Relaxed structures from a DFT study of gaseous SiMe3F; name: fluorotrimethylsilane

They can include metastable forms and fragments. An ion may have rearranged or come apart. Learned potentials proposed many of the starting structures.

The cation of SiMe3F (3 C, 1 F, 9 H and 1 Si atoms, charge +1, doublet), relaxed in ωB97X-D3(BJ):
14
pbc="F F F"
Si 0.511 0.066 0.247
C 1.035 -0.292 -1.466
H 1.306 0.62 -2.017
H 0.262 -0.85 -2.016
H 1.937 -0.929 -1.394
C -0.213 -1.186 1.363
H 0.603 -1.882 1.631
H -0.598 -0.742 2.293
H -1.006 -1.762 0.863
C -1.219 1.381 -0.105
H -1.428 1.622 0.946
H -1.894 0.684 -0.617
H -0.707 2.141 -0.709
F 1.413 1.128 0.98
